Relaxed structures from a DFT study of Mg on Si's site next to a vacancy of N in Si3N4 (P63/m)

They can include metastable forms and reference structures, such as a clean host or a free molecule. Learned potentials proposed many of the starting structures, and made any amorphous part.

A periodic cell (MgN95Si71, charge +1), relaxed in HSE06:
167
Lattice="0 -13.1593 0 11.3963 -6.5797 0 -3.7988 6.5797 11.6104" pbc="T T T"
N 8.613 -15.315 0.725
Si 5.384 -14.695 0.713
Si 10.022 -14.318 0.72
N 5.169 -12.976 0.701
N 1.349 -11.2 0.715
N 8.989 -11.18 0.735
Si -0.223 -10.483 0.714
Si 7.401 -10.49 0.726
N -0.001 -8.774 0.713
N 4.828 -8.774 0.728
Si 1.593 -8.109 0.72
Si 9.173 -8.079 0.728
Si 6.204 -7.697 0.715
N 1.417 -6.381 0.724
N 9.033 -6.364 0.723
N 5.17 -4.54 0.7
Si 3.582 -3.892 0.716
N 1.042 -2.186 0.707
N 3.79 -2.183 0.73
Si 2.429 -1.141 0.713
N 7.597 -8.78 0.851
N 6.298 -6.659 1.995
Si 5.08 -12.045 2.137
Si 9.846 -11.666 2.145
N 6.577 -11.103 2.148
N 3.756 -10.989 2.136
Si 8.938 -5.374 2.137
Si 6.013 -5.03 2.142
Si 0.281 -2.723 2.14
N 10.366 -17.555 2.171
Si 7.813 -15.787 2.182
N 6.223 -15.1 2.177
N 2.378 -13.365 2.175
N 10.007 -13.369 2.175
Si 2.172 -11.641 2.167
Si 4.01 -9.266 2.194
N 2.416 -8.566 2.166
N 10.098 -8.52 2.16
Si 1.413 -5.453 2.177
N 0.02 -4.407 2.19
N 2.775 -4.387 2.18
N 7.6 -4.326 2.196
N 8.611 -15.272 3.631
Si 5.386 -14.691 3.629
Si 10.041 -14.31 3.632
N 5.236 -12.943 3.628
N 8.973 -11.255 3.629
N 1.341 -11.21 3.627
Si 7.312 -11.229 3.628
Si -0.228 -10.478 3.627
N 4.784 -8.905 3.628
N 0.006 -8.773 3.628
Si 1.608 -8.119 3.628
Si 9.865 -7.78 3.628
Mg 6.211 -7.632 3.629
N 1.429 -6.39 3.628
N 9.048 -6.342 3.629
N 5.185 -4.602 3.63
Si 3.608 -3.915 3.63
N 3.789 -2.187 3.629
N 0.973 -2.128 3.626
Si 2.424 -1.14 3.625
Si 5.08 -12.045 5.119
Si 2.172 -11.641 5.087
N 6.576 -11.103 5.107
N 3.756 -10.99 5.118
Si 4.01 -9.266 5.063
N 2.417 -8.565 5.088
N -1.389 -6.789 5.09
Si 1.413 -5.453 5.079
Si 8.939 -5.374 5.122
Si -1.551 -5.086 5.114
Si 6.013 -5.029 5.117
N 0.019 -4.407 5.063
N 2.775 -4.388 5.081
N 7.601 -4.325 5.069
Si 0.281 -2.723 5.113
Si 7.813 -2.626 5.08
N -1.299 -1.94 5.096
N 6.222 -1.942 5.083
N 2.379 -0.207 5.074
N -1.031 2.185 5.083
N 6.296 -6.658 5.262
N 7.597 -8.779 6.404
N 8.611 -15.31 6.538
N 1.349 -11.201 6.537
N 8.987 -11.18 6.523
Si -0.222 -10.482 6.54
Si 7.399 -10.488 6.529
N -0.001 -8.772 6.54
N 4.83 -8.777 6.53
Si 1.595 -8.109 6.534
Si 9.173 -8.078 6.529
Si -1.372 -7.736 6.547
Si 6.203 -7.698 6.542
N 1.416 -6.38 6.532
N 9.031 -6.363 6.536
Si 3.582 -3.894 6.545
N 1.041 -2.189 6.545
N 3.789 -2.185 6.532
Si 5.383 -1.537 6.546
Si 2.427 -1.143 6.534
N 5.171 -12.978 6.554
N 5.171 -4.539 6.561
Si 5.169 -12.008 7.991
N 3.796 -10.969 7.992
N 6.583 -10.99 7.965
Si 4.016 -9.254 7.98
N 2.429 -8.553 7.984
N -1.407 -6.779 7.987
N 6.181 -6.791 8.024
Si 1.381 -5.429 7.981
Si -1.588 -5.061 7.992
Si 6.001 -5.067 7.985
N -0.002 -4.389 7.967
N 2.773 -4.402 7.991
N 7.596 -4.39 7.982
Si 0.206 -2.677 7.989
Si 7.806 -2.675 7.982
N -1.385 -1.974 7.965
N 6.223 -1.971 7.993
N 2.383 -0.202 7.973
Si -2.419 1.158 7.997
Si 2.202 1.523 7.985
N -1.03 2.188 7.99
Si 7.381 -10.484 9.425
N -0.002 -8.767 9.439
N 4.818 -8.767 9.442
N 7.595 -8.773 9.407
Si 1.593 -8.101 9.431
Si -1.381 -7.731 9.436
Si 6.208 -7.738 9.449
N 1.41 -6.375 9.428
N -2.431 -4.606 9.428
N 5.17 -4.608 9.443
Si 3.587 -3.91 9.439
N 1.011 -2.18 9.428
Si -2.21 -1.522 9.43
Si 5.385 -1.522 9.44
Si 2.408 -1.156 9.417
N -2.385 0.201 9.437
N 5.214 0.201 9.436
N 1.368 1.973 9.43
Si -0.212 2.678 9.436
N -2.787 4.412 9.432
N 3.794 -2.195 9.455
N 2.383 -0.213 10.843
Si 5.176 -12.002 10.875
N 3.795 -10.974 10.897
N 6.569 -10.975 10.873
Si 4.007 -9.259 10.887
N 2.429 -8.546 10.881
N -1.418 -6.776 10.88
N 6.194 -6.783 10.896
Si 1.371 -5.427 10.873
Si -1.596 -5.053 10.88
Si 6.012 -5.064 10.877
N -0.004 -4.387 10.871
N 2.785 -4.41 10.9
N 7.598 -4.388 10.892
Si 0.215 -2.671 10.89
Si 7.806 -2.675 10.874
N -1.375 -1.977 10.877
N 6.214 -1.975 10.902
Si -2.415 1.15 10.885
Si 2.2 1.513 10.884
N -1.027 2.181 10.883

A periodic cell (MgN95Si71, charge +1), relaxed in HSE06:
167
Lattice="0 -13.1593 0 11.3963 -6.5797 0 -3.7988 6.5797 11.6104" pbc="T T T"
N 8.617 -15.304 0.721
Si 5.387 -14.699 0.712
Si 10.029 -14.312 0.717
N 5.182 -12.979 0.703
N 1.353 -11.203 0.718
N 8.989 -11.181 0.735
Si -0.217 -10.481 0.713
Si 7.402 -10.484 0.724
N 0.002 -8.772 0.712
N 4.831 -8.782 0.735
Si 1.595 -8.108 0.715
Si 9.174 -8.078 0.727
Si 6.213 -7.706 0.738
N 1.419 -6.381 0.722
N 9.032 -6.362 0.727
N 5.184 -4.511 0.685
Si 3.586 -3.889 0.711
N 1.04 -2.187 0.712
N 3.79 -2.182 0.731
Si 2.426 -1.143 0.715
N 7.605 -8.781 0.828
N 6.277 -6.645 1.998
Si 5.092 -12.052 2.141
Si 9.847 -11.658 2.146
N 3.757 -11.009 2.137
Si 8.952 -5.372 2.141
Si 6.05 -5.005 2.103
Si 0.279 -2.717 2.149
N 10.374 -17.548 2.17
Si 7.825 -15.771 2.179
N 6.224 -15.111 2.178
N 2.379 -13.377 2.18
N 10.014 -13.363 2.175
Si 2.171 -11.655 2.169
N 6.576 -11.091 2.151
Si 4.001 -9.295 2.188
N 2.416 -8.567 2.16
N 10.09 -8.522 2.167
Si 1.413 -5.453 2.174
N 0.023 -4.404 2.19
N 2.79 -4.405 2.176
N 7.621 -4.31 2.192
N 8.616 -15.259 3.631
Si 5.393 -14.689 3.63
Si 10.048 -14.302 3.632
N 5.223 -12.953 3.629
N 1.346 -11.212 3.627
N 8.979 -11.23 3.63
Si 7.321 -11.137 3.629
Si -0.222 -10.478 3.627
N 4.745 -8.905 3.628
N 0.008 -8.772 3.628
Si 1.609 -8.126 3.627
Si 9.775 -7.799 3.629
Mg 5.384 -7.109 3.628
N 1.446 -6.392 3.628
N 9.059 -6.319 3.629
N 5.176 -4.694 3.629
Si 3.612 -3.929 3.63
N 1.002 -2.158 3.627
N 3.807 -2.208 3.629
Si 2.435 -1.159 3.626
Si 5.092 -12.053 5.116
Si 2.171 -11.656 5.084
N 6.575 -11.092 5.107
N 3.758 -11.01 5.118
Si 4.001 -9.296 5.069
N 2.417 -8.567 5.093
N -1.382 -6.782 5.089
Si 1.412 -5.452 5.082
Si 8.953 -5.371 5.118
Si -1.55 -5.078 5.115
N 0.022 -4.404 5.065
N 2.791 -4.406 5.084
N 7.621 -4.309 5.072
Si 0.278 -2.717 5.105
Si 7.825 -2.611 5.082
N 6.224 -1.953 5.083
N -1.307 -1.942 5.09
N 2.38 -0.219 5.072
N -1.023 2.192 5.084
Si 6.05 -5.005 5.155
N 6.276 -6.644 5.258
N 7.605 -8.78 6.428
N 8.616 -15.299 6.541
N 1.353 -11.205 6.534
N 8.988 -11.18 6.526
Si -0.215 -10.48 6.541
Si 7.4 -10.483 6.533
N 0.003 -8.77 6.543
N 4.833 -8.784 6.521
Si 1.597 -8.107 6.539
Si 9.174 -8.077 6.531
Si -1.365 -7.729 6.549
Si 6.213 -7.706 6.517
N 1.417 -6.38 6.534
N 9.031 -6.36 6.532
Si 3.586 -3.891 6.549
N 1.039 -2.19 6.542
N 3.79 -2.184 6.53
Si 5.385 -1.541 6.548
Si 2.425 -1.146 6.536
N 5.184 -12.981 6.554
N 5.185 -4.511 6.574
Si 5.175 -12.009 7.991
N 3.801 -10.97 7.989
N 6.587 -10.991 7.969
Si 4.023 -9.253 7.977
N 2.434 -8.553 7.985
N -1.4 -6.776 7.99
N 6.183 -6.795 8.012
Si 1.383 -5.428 7.983
Si -1.585 -5.058 7.993
Si 6.007 -5.07 7.992
N 0.001 -4.388 7.969
N 2.778 -4.405 7.991
N 7.601 -4.389 7.983
Si 0.21 -2.676 7.99
Si 7.811 -2.673 7.985
N -1.378 -1.97 7.965
N 6.229 -1.969 7.995
N 2.387 -0.204 7.975
Si -2.414 1.158 7.994
Si 2.208 1.52 7.982
N -1.026 2.188 7.988
Si 7.385 -10.483 9.427
N 0.004 -8.768 9.44
N 4.824 -8.767 9.439
N 7.6 -8.772 9.412
Si 1.599 -8.101 9.431
Si -1.375 -7.731 9.437
Si 6.214 -7.736 9.441
N 1.412 -6.376 9.429
N -2.427 -4.605 9.431
N 5.174 -4.609 9.446
Si 3.591 -3.91 9.44
N 1.017 -2.182 9.429
N 3.799 -2.196 9.45
Si -2.205 -1.522 9.429
Si 5.389 -1.522 9.441
Si 2.414 -1.156 9.424
N -2.381 0.202 9.435
N 5.217 0.201 9.437
N 1.372 1.97 9.425
Si -0.207 2.677 9.435
N -2.781 4.412 9.434
Si 5.18 -12.002 10.877
N 3.8 -10.973 10.896
N 6.573 -10.975 10.875
Si 4.013 -9.257 10.884
N 2.435 -8.545 10.88
N -1.414 -6.777 10.883
N 6.201 -6.781 10.89
Si 1.376 -5.429 10.875
Si -1.591 -5.054 10.882
Si 6.015 -5.063 10.879
N 0.001 -4.388 10.875
N 2.788 -4.411 10.899
N 7.602 -4.387 10.892
Si 0.221 -2.671 10.892
Si 7.809 -2.674 10.876
N -1.369 -1.976 10.876
N 6.22 -1.971 10.902
N 2.385 -0.217 10.854
Si -2.413 1.151 10.883
Si 2.206 1.509 10.876
N -1.022 2.178 10.882

A periodic cell (MgN95Si71, charge -1), relaxed in HSE06:
167
Lattice="0 -13.1593 0 11.3963 -6.5797 0 -3.7988 6.5797 11.6104" pbc="T T T"
N 8.613 -15.325 0.73
Si 5.39 -14.67 0.731
Si 10.019 -14.319 0.736
N 5.234 -12.941 0.733
N 1.364 -11.196 0.724
N 8.973 -11.192 0.732
Si -0.226 -10.506 0.736
Si 7.392 -10.473 0.728
N -0.008 -8.788 0.731
N 4.815 -8.756 0.714
Si 1.588 -8.114 0.727
Si 9.181 -8.099 0.72
Si 6.198 -7.693 0.699
N 1.414 -6.384 0.723
N 9.034 -6.38 0.714
N 5.174 -4.537 0.696
Si 3.587 -3.885 0.718
N 1.007 -2.168 0.724
N 3.789 -2.169 0.726
Si 2.407 -1.143 0.726
N 7.592 -8.762 0.762
N 6.263 -6.677 1.993
N 3.799 -10.982 2.14
Si 6.013 -5.047 2.145
N 10.365 -17.606 2.188
Si 7.814 -15.817 2.186
N 6.227 -15.114 2.18
N 2.375 -13.364 2.177
N 10.005 -13.368 2.183
Si 5.193 -11.984 2.184
Si 2.214 -11.637 2.173
Si 9.821 -11.649 2.173
N 6.607 -10.951 2.194
Si 4.024 -9.252 2.198
N 2.415 -8.567 2.168
N 10.006 -8.591 2.17
Si 8.932 -5.457 2.179
Si 1.399 -5.437 2.178
N 0.014 -4.399 2.174
N 2.787 -4.399 2.174
N 7.609 -4.357 2.189
Si 0.213 -2.687 2.174
N 8.618 -15.303 3.632
Si 5.39 -14.669 3.629
Si 10.032 -14.314 3.635
N 5.224 -12.941 3.628
N 1.377 -11.188 3.624
N 8.995 -11.208 3.631
Si -0.219 -10.505 3.627
Si 7.446 -10.425 3.629
N 0 -8.787 3.631
N 4.784 -8.85 3.629
Si 9.14 -8.221 3.626
Si 1.603 -8.12 3.629
Mg 6.367 -7.708 3.628
N 8.926 -6.465 3.627
N 1.423 -6.387 3.629
N 5.188 -4.601 3.629
Si 3.61 -3.912 3.628
N 1.01 -2.176 3.624
N 3.798 -2.187 3.627
Si 2.414 -1.155 3.622
Si 5.193 -11.984 5.073
Si 2.214 -11.637 5.077
N 3.799 -10.982 5.113
N 6.607 -10.952 5.065
Si 4.024 -9.253 5.059
N 2.416 -8.566 5.09
N -1.391 -6.788 5.089
Si 8.933 -5.457 5.076
Si 1.398 -5.437 5.08
Si -1.576 -5.07 5.09
Si 6.014 -5.046 5.112
N 0.014 -4.399 5.08
N 2.788 -4.401 5.083
N 7.61 -4.356 5.074
Si 0.212 -2.687 5.074
Si 7.815 -2.657 5.077
N -1.391 -2.011 5.082
N 6.228 -1.955 5.079
N 2.374 -0.205 5.066
N -1.032 2.135 5.066
N 6.263 -6.677 5.262
N 8.613 -15.321 6.535
N 5.235 -12.942 6.523
N 1.364 -11.194 6.524
N 8.971 -11.194 6.532
Si -0.225 -10.504 6.518
Si 7.39 -10.474 6.531
N -0.007 -8.786 6.531
N 4.815 -8.757 6.543
N 7.591 -8.762 6.491
Si 1.589 -8.113 6.532
Si 9.18 -8.099 6.532
Si -1.375 -7.738 6.538
N 1.412 -6.383 6.535
N 9.035 -6.38 6.541
Si 3.587 -3.886 6.538
N 1.006 -2.171 6.523
N 3.789 -2.17 6.527
Si 5.389 -1.512 6.527
Si 2.406 -1.144 6.515
Si 6.198 -7.693 6.555
N 5.176 -4.536 6.562
Si 5.179 -12 7.977
N 3.796 -10.969 7.991
N 6.581 -10.978 7.98
Si 4.011 -9.252 7.982
N 2.42 -8.554 7.99
N -1.406 -6.785 7.987
N 6.172 -6.783 8.04
Si 1.38 -5.429 7.983
Si -1.593 -5.062 7.984
Si 6 -5.061 7.988
N -0.003 -4.392 7.975
N 2.773 -4.397 7.985
N 7.597 -4.39 7.985
Si 0.203 -2.678 7.977
Si 7.805 -2.675 7.98
N -1.384 -1.98 7.981
N 6.224 -1.962 7.981
N 2.379 -0.2 7.96
Si -2.42 1.151 7.983
Si 2.203 1.525 7.975
N -1.025 2.178 7.981
Si 7.382 -10.484 9.436
N -0.004 -8.767 9.437
N 4.811 -8.764 9.447
N 7.592 -8.771 9.433
Si 1.591 -8.098 9.438
Si -1.383 -7.732 9.437
N 1.412 -6.372 9.438
N -2.431 -4.611 9.432
N 5.169 -4.604 9.446
Si 3.587 -3.902 9.436
N 1.01 -2.181 9.42
N 3.793 -2.188 9.43
Si -2.213 -1.522 9.434
Si 5.385 -1.517 9.428
Si 2.406 -1.152 9.405
N -2.384 0.203 9.436
N 5.211 0.207 9.426
N 1.368 1.979 9.422
Si -0.214 2.677 9.429
N -2.786 4.408 9.433
Si 6.205 -7.736 9.459
N 2.371 -0.203 10.826
Si 5.175 -12.009 10.882
N 3.795 -10.973 10.891
N 6.574 -10.986 10.883
Si 4.004 -9.258 10.894
N 2.425 -8.541 10.889
N -1.418 -6.779 10.884
N 6.191 -6.786 10.905
Si 1.382 -5.42 10.889
Si -1.594 -5.054 10.885
Si 6.005 -5.063 10.89
N -0.002 -4.388 10.872
N 2.782 -4.397 10.89
N 7.597 -4.39 10.887
Si 0.212 -2.671 10.887
Si 7.803 -2.676 10.881
N -1.381 -1.979 10.88
N 6.217 -1.976 10.88
Si -2.417 1.151 10.887
Si 2.198 1.519 10.879
N -1.027 2.185 10.881

A periodic cell (MgN95Si71, charge -2, net moment 1 μB), relaxed in HSE06:
167
Lattice="0 -13.1593 0 11.3963 -6.5797 0 -3.7988 6.5797 11.6104" pbc="T T T"
N 8.57 -15.428 0.725
Si 5.408 -14.685 0.724
Mg 10.313 -14.447 0.725
N 5.219 -12.957 0.724
N 1.371 -11.217 0.727
N 8.996 -11.18 0.726
Si 7.415 -10.504 0.726
Si -0.234 -10.441 0.725
N 4.825 -8.768 0.723
N 7.595 -8.781 0.726
Si 1.543 -8.089 0.725
Si 9.181 -8.098 0.728
Si 6.217 -7.742 0.722
N 8.965 -6.385 0.726
N 1.522 -6.308 0.727
N 5.164 -4.615 0.724
Si 3.584 -3.897 0.725
N 3.806 -2.183 0.727
N 1.017 -2.13 0.729
Si 2.434 -1.14 0.73
Si 7.821 -15.839 2.149
N 10.39 -17.65 2.197
N 6.214 -15.141 2.188
N 2.411 -13.36 2.188
Si 5.187 -12.007 2.174
Si 9.829 -11.654 2.196
Si 2.208 -11.636 2.171
N 3.806 -10.971 2.176
N 6.59 -10.992 2.178
Si 4.009 -9.255 2.171
N 2.441 -8.548 2.175
N 10.024 -8.527 2.181
N 6.168 -6.791 2.17
Si 1.38 -5.401 2.175
Si 8.96 -5.441 2.184
Si 6.001 -5.063 2.178
N 2.781 -4.365 2.189
N 7.582 -4.411 2.217
N 0.016 -4.345 2.18
Si 0.215 -2.648 2.177
N 10.078 -13.284 2.32
N 8.615 -15.342 3.634
Si 5.396 -14.678 3.629
Si 10.005 -14.282 3.628
N 5.212 -12.953 3.629
N 1.377 -11.192 3.63
N 8.98 -11.136 3.648
Si -0.219 -10.498 3.614
Si 7.392 -10.484 3.631
N -0.007 -8.782 3.58
N 4.819 -8.763 3.627
N 7.587 -8.769 3.628
Si 1.583 -8.095 3.602
Si 9.181 -8.105 3.635
Si 6.21 -7.733 3.619
N 1.447 -6.365 3.629
N 8.98 -6.39 3.645
N 5.162 -4.614 3.632
Si 3.588 -3.894 3.634
N 1.015 -2.149 3.637
Si 2.425 -1.145 3.636
N 3.801 -2.182 3.65
Si 5.178 -12.005 5.078
Si 2.206 -11.636 5.077
N 3.797 -10.968 5.075
N 6.579 -10.987 5.082
Si 4 -9.253 5.071
N 2.415 -8.552 5.068
N -1.418 -6.789 5.12
N 6.178 -6.785 5.065
Si 1.385 -5.427 5.074
Si 8.971 -5.431 5.082
Si -1.591 -5.067 5.077
Si 6.005 -5.06 5.079
N 0.004 -4.388 5.083
N 2.777 -4.391 5.086
N 7.594 -4.39 5.096
Si 0.209 -2.674 5.08
Si 7.815 -2.674 5.075
N -1.375 -1.969 5.088
N 6.226 -1.97 5.085
N 2.393 -0.2 5.089
N -1.018 2.166 5.078
N 8.614 -15.341 6.54
N 5.205 -12.955 6.527
N 1.369 -11.189 6.528
N 8.973 -11.186 6.536
Si -0.216 -10.485 6.524
Si 7.388 -10.49 6.534
N -0.003 -8.772 6.521
N 4.809 -8.761 6.519
N 7.592 -8.775 6.531
Si 1.589 -8.1 6.521
Si 9.183 -8.101 6.539
Si -1.387 -7.734 6.544
Si 6.207 -7.737 6.513
N 1.417 -6.374 6.529
N 9.009 -6.377 6.536
N 5.171 -4.607 6.528
Si 3.59 -3.904 6.535
N 1.013 -2.169 6.533
N 3.797 -2.189 6.54
Si 5.391 -1.519 6.532
Si 2.416 -1.151 6.535
N 6.177 -6.791 7.938
Si 5.173 -12.008 7.982
N 3.795 -10.968 7.964
N 6.581 -10.995 7.981
Si 4.013 -9.251 7.986
N 2.423 -8.551 7.971
N -1.404 -6.781 7.99
Si 1.381 -5.425 7.98
Si -1.591 -5.058 7.985
Si 6.005 -5.069 7.986
N 0.001 -4.386 7.979
N 2.779 -4.403 7.982
N 7.599 -4.393 7.988
Si 0.203 -2.671 7.985
Si 7.808 -2.679 7.989
N -1.383 -1.972 7.991
N 6.226 -1.968 7.982
N 2.38 -0.202 7.983
Si -2.416 1.151 7.989
Si 2.206 1.524 7.98
N -1.022 2.185 7.975
Si 7.381 -10.499 9.446
N 0.002 -8.763 9.414
N 4.815 -8.762 9.425
Si 1.596 -8.099 9.429
Si -1.375 -7.726 9.437
Si 6.207 -7.704 9.431
N 1.415 -6.373 9.429
N -2.42 -4.611 9.434
N 5.18 -4.557 9.416
Si 3.593 -3.903 9.433
N 1.021 -2.18 9.429
N 3.789 -2.188 9.435
Si 5.383 -1.525 9.432
Si 2.413 -1.151 9.434
N -2.352 0.213 9.435
N 5.18 0.191 9.418
N 1.362 1.965 9.426
Si -0.213 2.685 9.427
N -2.783 4.426 9.433
N 7.591 -8.782 9.477
Si -2.215 -1.516 9.458
N 6.279 -6.705 10.739
N 3.783 -10.99 10.844
Si 5.162 -12.02 10.879
N 6.592 -11.07 10.864
Si 4.022 -9.259 10.911
N 2.414 -8.561 10.871
N -1.388 -6.78 10.884
Si 1.389 -5.428 10.885
Si -1.59 -5.057 10.893
Si 6.03 -5.075 10.867
N 0.008 -4.391 10.881
N 2.791 -4.411 10.884
N 7.612 -4.346 10.888
Si 0.21 -2.675 10.885
Si 7.812 -2.649 10.892
N -1.357 -1.969 10.884
N 6.226 -1.947 10.886
N 2.37 -0.211 10.884
Si -2.42 1.178 10.888
Si 2.203 1.517 10.88
N -1.018 2.214 10.873

A periodic cell (MgN95Si71, charge +1), relaxed in DD-r2SCAN (24.8% exact exchange):
167
Lattice="0 -13.1054 0 11.3496 -6.5527 0 -3.7832 6.5527 11.5686" pbc="T T T"
N 8.58 -15.254 0.723
Si 5.365 -14.632 0.711
Si 9.983 -14.262 0.719
N 5.153 -12.92 0.7
N 1.35 -11.156 0.713
N 8.959 -11.137 0.733
Si -0.215 -10.442 0.712
Si 7.378 -10.449 0.725
N 0.003 -8.739 0.712
N 4.811 -8.741 0.725
Si 1.59 -8.075 0.718
Si 9.14 -8.044 0.727
Si 6.18 -7.669 0.714
N 1.416 -6.354 0.722
N 8.998 -6.336 0.722
N 5.155 -4.524 0.698
Si 3.575 -3.878 0.714
N 1.039 -2.18 0.706
N 3.778 -2.175 0.728
Si 2.42 -1.14 0.712
N 7.571 -8.746 0.85
N 6.27 -6.635 1.989
Si 5.065 -11.995 2.131
Si 9.813 -11.62 2.137
N 6.557 -11.059 2.144
N 3.745 -10.946 2.13
Si 8.906 -5.35 2.13
Si 5.992 -5.012 2.136
Si 0.284 -2.712 2.134
N 10.329 -17.484 2.165
Si 7.782 -15.722 2.174
N 6.2 -15.037 2.17
N 2.37 -13.314 2.168
N 9.97 -13.316 2.168
Si 2.168 -11.597 2.16
Si 3.996 -9.229 2.187
N 2.409 -8.531 2.159
N 10.06 -8.483 2.155
Si 1.415 -5.43 2.17
N 0.026 -4.389 2.181
N 2.772 -4.371 2.172
N 7.573 -4.309 2.187
N 8.578 -15.212 3.619
Si 5.366 -14.629 3.617
Si 10.002 -14.254 3.62
N 5.207 -12.891 3.615
N 1.342 -11.165 3.614
Si 7.295 -11.17 3.615
N 8.946 -11.204 3.616
Si -0.22 -10.437 3.615
N 4.768 -8.871 3.616
N 0.01 -8.738 3.615
Si 1.606 -8.084 3.615
Si 9.812 -7.75 3.615
Mg 6.193 -7.607 3.616
N 1.427 -6.362 3.616
N 9.008 -6.315 3.617
N 5.17 -4.583 3.617
Si 3.6 -3.9 3.618
N 3.778 -2.181 3.617
N 0.981 -2.131 3.614
Si 2.418 -1.14 3.612
Si 3.997 -9.229 5.046
N 0.025 -4.389 5.046
Si 5.065 -11.996 5.099
Si 2.168 -11.598 5.069
N 6.557 -11.059 5.086
N 3.746 -10.947 5.1
N 2.41 -8.53 5.07
N -1.38 -6.763 5.071
Si 1.414 -5.43 5.061
Si 8.907 -5.349 5.104
Si -1.537 -5.066 5.096
Si 5.993 -5.012 5.098
N 2.772 -4.372 5.064
N 7.573 -4.308 5.052
Si 0.283 -2.712 5.093
Si 7.782 -2.616 5.062
N -1.29 -1.93 5.076
N 6.199 -1.933 5.065
N 2.371 -0.21 5.057
N -1.021 2.175 5.065
N 6.269 -6.635 5.244
N 7.571 -8.745 6.38
N 8.578 -15.249 6.514
N 5.155 -12.922 6.53
N 1.35 -11.157 6.514
N 8.957 -11.136 6.5
Si -0.214 -10.441 6.517
Si 7.376 -10.448 6.505
N 0.004 -8.737 6.516
N 4.813 -8.744 6.507
Si 1.592 -8.074 6.511
Si 9.139 -8.043 6.505
Si -1.364 -7.707 6.523
Si 6.179 -7.67 6.517
N 1.414 -6.353 6.509
N 8.996 -6.335 6.513
N 5.157 -4.523 6.538
Si 3.575 -3.88 6.522
N 1.038 -2.183 6.521
N 3.778 -2.177 6.509
Si 5.364 -1.528 6.523
Si 2.418 -1.142 6.511
N 6.563 -10.944 7.937
N 0.002 -4.373 7.94
N -1.377 -1.966 7.936
N 2.378 -0.205 7.945
Si 5.154 -11.958 7.962
N 3.784 -10.926 7.964
Si 4.001 -9.217 7.952
N 2.421 -8.518 7.956
N -1.396 -6.755 7.958
N 6.16 -6.767 7.995
Si 1.382 -5.406 7.953
Si -1.576 -5.044 7.963
Si 5.982 -5.049 7.956
N 2.768 -4.383 7.963
N 7.569 -4.373 7.954
Si 0.207 -2.667 7.96
Si 7.775 -2.664 7.954
N 6.2 -1.963 7.964
Si -2.403 1.154 7.968
Si 2.198 1.512 7.957
N -1.02 2.179 7.961
Si 7.358 -10.443 9.392
N 0.003 -8.732 9.405
N 4.8 -8.733 9.408
N 7.568 -8.738 9.373
Si 1.59 -8.066 9.398
Si -1.373 -7.702 9.402
Si 6.186 -7.709 9.414
N 1.408 -6.347 9.395
N -2.415 -4.589 9.395
N 5.156 -4.592 9.409
Si 3.579 -3.895 9.406
N 1.009 -2.174 9.394
N 3.783 -2.187 9.422
Si -2.198 -1.514 9.396
Si 5.366 -1.514 9.407
Si 2.401 -1.154 9.384
N -2.371 0.201 9.403
N 5.197 0.202 9.402
N 1.368 1.962 9.397
Si -0.204 2.665 9.403
N -2.773 4.391 9.398
Si 5.16 -11.952 10.837
N 6.548 -10.93 10.834
Si 3.992 -9.221 10.849
N 2.421 -8.511 10.843
N -1.408 -6.753 10.842
Si 1.371 -5.404 10.835
Si -1.584 -5.037 10.842
Si 5.993 -5.047 10.838
N 0 -4.37 10.833
Si 7.776 -2.665 10.835
N -1.368 -1.969 10.838
N 2.378 -0.215 10.805
Si -2.399 1.147 10.846
Si 2.196 1.504 10.845
N -1.016 2.172 10.845
N 3.784 -10.929 10.858
N 6.173 -6.759 10.856
N 2.78 -4.391 10.862
N 7.572 -4.372 10.853
Si 0.215 -2.662 10.851
N 6.19 -1.966 10.864
